Relaxed structures from a DFT study of Al(C2H5)2 adsorbed on Al/Ni-terminated NiAl(110)

They can include metastable forms and reference structures, such as a clean host or a free molecule. Learned potentials proposed many of the starting structures, and made any amorphous part.

A slab (Al33C4H10Ni32), relaxed in rev-vdW-DF2 with the first 32 atoms held:
79
Lattice="9.9787 0 0 -3.3262 9.408 0 0 0 25" pbc="T T F"
Ni 0 0 6
Al 2.495 0 6
Ni 4.989 0 6
Al 7.484 0 6
Al -0.832 2.352 6
Ni 1.663 2.352 6
Al 4.158 2.352 6
Ni 6.652 2.352 6
Ni -1.663 4.704 6
Al 0.832 4.704 6
Ni 3.326 4.704 6
Al 5.821 4.704 6
Al -2.495 7.056 6
Ni 0 7.056 6
Al 2.495 7.056 6
Ni 4.989 7.056 6
Al 0.832 1.176 8.037
Ni 3.326 1.176 8.037
Al 5.821 1.176 8.037
Ni 8.316 1.176 8.037
Ni 0 3.528 8.037
Al 2.495 3.528 8.037
Ni 4.989 3.528 8.037
Al 7.484 3.528 8.037
Al -0.832 5.88 8.037
Ni 1.663 5.88 8.037
Al 4.158 5.88 8.037
Ni 6.653 5.88 8.037
Ni -1.663 8.232 8.037
Al 0.832 8.232 8.037
Ni 3.326 8.232 8.037
Al 5.821 8.232 8.037
Ni 1.662 2.344 10.039
Ni 6.654 2.359 10.038
Ni 3.333 4.707 10.037
Ni 8.312 4.71 10.033
Al -2.495 7.056 10.038
Ni -0.008 7.057 10.037
Ni 4.997 7.055 10.037
Ni -3.322 9.401 10.033
Ni 1.656 9.405 10.037
Al 2.495 -0.001 10.069
Al 7.474 0.007 10.055
Al -0.832 2.352 10.051
Al 4.158 2.352 10.072
Al 0.842 4.697 10.055
Al 5.821 4.704 10.068
Al 2.495 7.056 10.05
Ni 3.321 1.17 11.996
Ni 8.31 1.196 11.974
Ni 0.005 3.507 11.973
Ni 4.994 3.534 11.996
Ni 1.684 5.882 11.973
Ni 6.686 5.926 12.01
Ni -1.697 8.185 12.011
Ni 3.306 8.23 11.974
Al -0.789 5.848 12.135
Al 5.778 8.264 12.135
Al 0.832 1.156 12.171
Al 5.816 1.179 12.166
Al 2.499 3.525 12.165
Al 7.484 3.547 12.17
Al 4.176 5.884 12.171
Al 0.814 8.227 12.171
Al 7.483 7.052 14.127
H -0.227 5.79 14.767
H 5.213 8.308 14.772
H 0.357 0.641 15.215
H 7.954 4.046 15.192
C -1.17 6.066 15.271
C 6.156 8.029 15.277
C 8.192 4.826 15.936
H -0.878 6.81 16.038
H 5.862 7.278 16.037
C -3.209 9.264 15.952
H 7.255 5.062 16.465
H -2.274 9.024 16.483
H 9.409 0.306 16.688
H -1.103 4.37 16.67

A slab (Al33C4H10Ni32), relaxed in rev-vdW-DF2 with the first 32 atoms held:
79
Lattice="9.9787 0 0 -3.3262 9.408 0 0 0 25" pbc="T T F"
Ni 0 0 6
Al 2.495 0 6
Ni 4.989 0 6
Al 7.484 0 6
Al -0.832 2.352 6
Ni 1.663 2.352 6
Al 4.158 2.352 6
Ni 6.652 2.352 6
Ni -1.663 4.704 6
Al 0.832 4.704 6
Ni 3.326 4.704 6
Al 5.821 4.704 6
Al -2.495 7.056 6
Ni 0 7.056 6
Al 2.495 7.056 6
Ni 4.989 7.056 6
Al 0.832 1.176 8.037
Ni 3.326 1.176 8.037
Al 5.821 1.176 8.037
Ni 8.316 1.176 8.037
Ni 0 3.528 8.037
Al 2.495 3.528 8.037
Ni 4.989 3.528 8.037
Al 7.484 3.528 8.037
Al -0.832 5.88 8.037
Ni 1.663 5.88 8.037
Al 4.158 5.88 8.037
Ni 6.653 5.88 8.037
Ni -1.663 8.232 8.037
Al 0.832 8.232 8.037
Ni 3.326 8.232 8.037
Al 5.821 8.232 8.037
Al 7.485 0 10.038
Ni 9.972 0.001 10.033
Ni 1.657 2.348 10.039
Ni 6.656 2.344 10.037
Ni 3.327 4.711 10.037
Ni 8.315 4.696 10.037
Ni 0.007 7.059 10.038
Ni 4.986 7.063 10.037
Ni 1.671 9.406 10.033
Al 2.495 0 10.051
Al -0.832 2.352 10.069
Al 4.148 2.359 10.055
Al 0.832 4.704 10.072
Al 5.821 4.704 10.05
Al -2.484 7.049 10.055
Al 2.495 7.055 10.068
Ni 8.283 1.128 12.011
Ni 3.306 1.174 11.974
Ni -0.003 3.521 11.996
Ni 4.985 3.547 11.974
Ni 1.668 5.886 11.996
Ni 6.658 5.859 11.973
Ni -1.642 8.233 11.973
Ni 3.359 8.278 12.01
Al 5.777 1.205 12.135
Al 5.866 8.202 12.134
Al 0.813 1.169 12.17
Al 2.49 3.531 12.166
Al 7.486 3.509 12.171
Al -0.826 5.876 12.166
Al 4.156 5.898 12.171
Al 0.85 8.238 12.17
Al 4.159 9.401 14.126
H 5.555 1.721 14.78
H 6.083 7.657 14.767
H 0.521 0.504 15.175
H 1.156 8.862 15.172
C 6.118 0.911 15.277
C 5.525 8.468 15.269
C 9.835 0.039 15.924
C 1.815 9.327 15.925
H 4.914 7.96 16.041
H 6.725 1.418 16.053
H 9.319 0.86 16.448
H 2.338 8.508 16.444
H 4.486 0.409 16.663
H -2.82 8.947 16.661

A slab (Al33C4H10Ni32), relaxed in rev-vdW-DF2 with the first 32 atoms held:
79
Lattice="9.9787 0 0 -3.3262 9.408 0 0 0 25" pbc="T T F"
Ni 0 0 6
Al 2.495 0 6
Ni 4.989 0 6
Al 7.484 0 6
Al -0.832 2.352 6
Ni 1.663 2.352 6
Al 4.158 2.352 6
Ni 6.652 2.352 6
Ni -1.663 4.704 6
Al 0.832 4.704 6
Ni 3.326 4.704 6
Al 5.821 4.704 6
Al -2.495 7.056 6
Ni 0 7.056 6
Al 2.495 7.056 6
Ni 4.989 7.056 6
Al 0.832 1.176 8.037
Ni 3.326 1.176 8.037
Al 5.821 1.176 8.037
Ni 8.316 1.176 8.037
Ni 0 3.528 8.037
Al 2.495 3.528 8.037
Ni 4.989 3.528 8.037
Al 7.484 3.528 8.037
Al -0.832 5.88 8.037
Ni 1.663 5.88 8.037
Al 4.158 5.88 8.037
Ni 6.653 5.88 8.037
Ni -1.663 8.232 8.037
Al 0.832 8.232 8.037
Ni 3.326 8.232 8.037
Al 5.821 8.232 8.037
Al 2.495 0 10.038
Ni 4.982 0.001 10.037
Ni 1.667 2.345 10.033
Ni 6.646 2.349 10.037
Ni -1.662 4.711 10.039
Ni 3.325 4.697 10.038
Ni -0.004 7.062 10.033
Ni 4.996 7.059 10.037
Ni -3.318 9.407 10.037
Al 7.484 0 10.05
Al 4.159 2.352 10.068
Al 9.137 2.359 10.055
Al 0.832 4.704 10.051
Al 5.821 4.704 10.072
Al 2.505 7.049 10.055
Al -2.494 7.056 10.069
Ni 3.294 1.13 12.009
Ni 8.296 1.174 11.974
Ni -0.005 3.548 11.974
Ni 4.985 3.522 11.996
Ni 1.669 5.86 11.973
Ni 6.657 5.886 11.996
Ni 3.348 8.234 11.973
Ni -1.629 8.28 12.012
Al 0.79 1.208 12.135
Al 0.875 8.2 12.135
Al 5.804 1.172 12.171
Al 2.495 3.509 12.17
Al 7.479 3.531 12.166
Al -0.831 5.9 12.17
Al 4.163 5.877 12.165
Al 5.84 8.236 12.172
Al 2.504 0.005 14.126
H 0.238 1.263 14.776
H 1.457 8.166 14.761
H 2.035 3.012 15.186
H -0.324 6.406 15.186
C 1.184 0.991 15.276
C 0.511 8.432 15.266
C 1.801 2.234 15.933
C -0.093 7.187 15.93
H 0.898 0.249 16.047
H 0.798 9.178 16.034
H 2.741 2.002 16.459
H -1.032 7.413 16.46
H 1.12 2.693 16.668
H 0.595 6.736 16.663

A slab (Al33C4H10Ni32), relaxed in rev-vdW-DF2 with the first 32 atoms held:
79
Lattice="9.9787 0 0 -3.3262 9.408 0 0 0 25" pbc="T T F"
Ni 0 0 6
Al 2.495 0 6
Ni 4.989 0 6
Al 7.484 0 6
Al -0.832 2.352 6
Ni 1.663 2.352 6
Al 4.158 2.352 6
Ni 6.652 2.352 6
Ni -1.663 4.704 6
Al 0.832 4.704 6
Ni 3.326 4.704 6
Al 5.821 4.704 6
Al -2.495 7.056 6
Ni 0 7.056 6
Al 2.495 7.056 6
Ni 4.989 7.056 6
Al 0.832 1.176 8.037
Ni 3.326 1.176 8.037
Al 5.821 1.176 8.037
Ni 8.316 1.176 8.037
Ni 0 3.528 8.037
Al 2.495 3.528 8.037
Ni 4.989 3.528 8.037
Al 7.484 3.528 8.037
Al -0.832 5.88 8.037
Ni 1.663 5.88 8.037
Al 4.158 5.88 8.037
Ni 6.653 5.88 8.037
Ni -1.663 8.232 8.037
Al 0.832 8.232 8.037
Ni 3.326 8.232 8.037
Al 5.821 8.232 8.037
Ni -0.003 0.007 10.037
Ni 4.996 0.003 10.038
Al -0.831 2.352 10.038
Ni 1.656 2.353 10.033
Ni 6.66 2.35 10.033
Ni -1.66 4.697 10.037
Ni 3.32 4.7 10.038
Ni -0.001 7.048 10.037
Ni 4.99 7.063 10.037
Al 7.484 0 10.068
Al 4.158 2.352 10.05
Al 0.831 4.704 10.069
Al 5.811 4.711 10.055
Al -2.495 7.056 10.05
Al 2.495 7.056 10.072
Al -0.821 9.401 10.055
Ni 3.347 1.177 11.973
Ni 8.348 1.222 12.01
Ni -0.033 3.48 12.011
Ni 4.969 3.526 11.973
Ni 1.659 5.873 11.996
Ni 6.648 5.9 11.974
Ni -1.658 8.211 11.973
Ni 3.33 8.238 11.996
Al 0.876 1.146 12.134
Al 7.44 3.557 12.134
Al 5.839 1.182 12.169
Al 2.477 3.522 12.17
Al -0.829 5.861 12.172
Al 4.153 5.883 12.166
Al 0.836 8.228 12.166
Al 5.819 8.25 12.171
Al 9.148 2.348 14.127
H 1.109 0.623 14.766
H 7.205 4.066 14.774
H 6.147 1.79 15.17
H 2.173 2.892 15.176
C 0.542 1.427 15.269
C 7.773 3.26 15.274
C 6.801 2.264 15.923
C 1.516 2.417 15.925
H -0.062 0.911 16.042
H 8.375 3.773 16.05
H 7.329 1.451 16.447
H 0.99 3.229 16.452
H 2.175 1.922 16.658
H 6.14 2.753 16.658

A slab (Al33C4H10Ni32), relaxed in rev-vdW-DF2 with the first 32 atoms held:
79
Lattice="9.9787 0 0 -3.3262 9.408 0 0 0 25" pbc="T T F"
Ni 0 0 6
Al 2.495 0 6
Ni 4.989 0 6
Al 7.484 0 6
Al -0.832 2.352 6
Ni 1.663 2.352 6
Al 4.158 2.352 6
Ni 6.652 2.352 6
Ni -1.663 4.704 6
Al 0.832 4.704 6
Ni 3.326 4.704 6
Al 5.821 4.704 6
Al -2.495 7.056 6
Ni 0 7.056 6
Al 2.495 7.056 6
Ni 4.989 7.056 6
Al 0.832 1.176 8.037
Ni 3.326 1.176 8.037
Al 5.821 1.176 8.037
Ni 8.316 1.176 8.037
Ni 0 3.528 8.037
Al 2.495 3.528 8.037
Ni 4.989 3.528 8.037
Al 7.484 3.528 8.037
Al -0.832 5.88 8.037
Ni 1.663 5.88 8.037
Al 4.158 5.88 8.037
Ni 6.653 5.88 8.037
Ni -1.663 8.232 8.037
Al 0.832 8.232 8.037
Ni 3.326 8.232 8.037
Al 5.821 8.232 8.037
Ni 0.007 0.003 10.037
Ni 4.985 0.007 10.033
Ni 1.671 2.351 10.037
Al 4.158 2.352 10.038
Ni 6.644 2.353 10.037
Ni 3.33 4.697 10.033
Ni 8.309 4.701 10.037
Ni 4.988 7.049 10.038
Ni 0.001 7.064 10.038
Al 2.494 0.001 10.069
Al -0.832 2.352 10.05
Al 0.821 4.711 10.055
Al 5.821 4.704 10.068
Al -2.495 7.056 10.072
Al 2.495 7.056 10.05
Al 4.168 9.401 10.055
Ni 3.36 1.223 12.011
Ni 8.336 1.178 11.973
Ni -0.021 3.526 11.973
Ni 4.956 3.482 12.01
Ni 1.658 5.9 11.973
Ni 6.648 5.874 11.996
Ni -1.658 8.238 11.996
Ni 3.332 8.212 11.973
Al 5.863 1.144 12.135
Al 2.452 3.56 12.135
Al 0.85 1.181 12.172
Al 7.466 3.524 12.171
Al -0.836 5.883 12.166
Al 4.158 5.861 12.169
Al 5.826 8.229 12.166
Al 0.831 8.252 12.17
Al 4.158 2.356 14.126
H 6.423 1.095 14.776
H 1.89 3.619 14.77
H 3.684 5.369 15.177
H 1.301 8.755 15.188
C 5.477 1.368 15.276
C 2.836 3.348 15.271
C 4.859 0.126 15.935
C 3.453 4.592 15.926
H 5.764 2.111 16.047
H 2.55 2.607 16.043
H 3.918 0.359 16.459
H 4.394 4.362 16.45
H 2.772 5.051 16.662
H 2.213 9.077 16.672
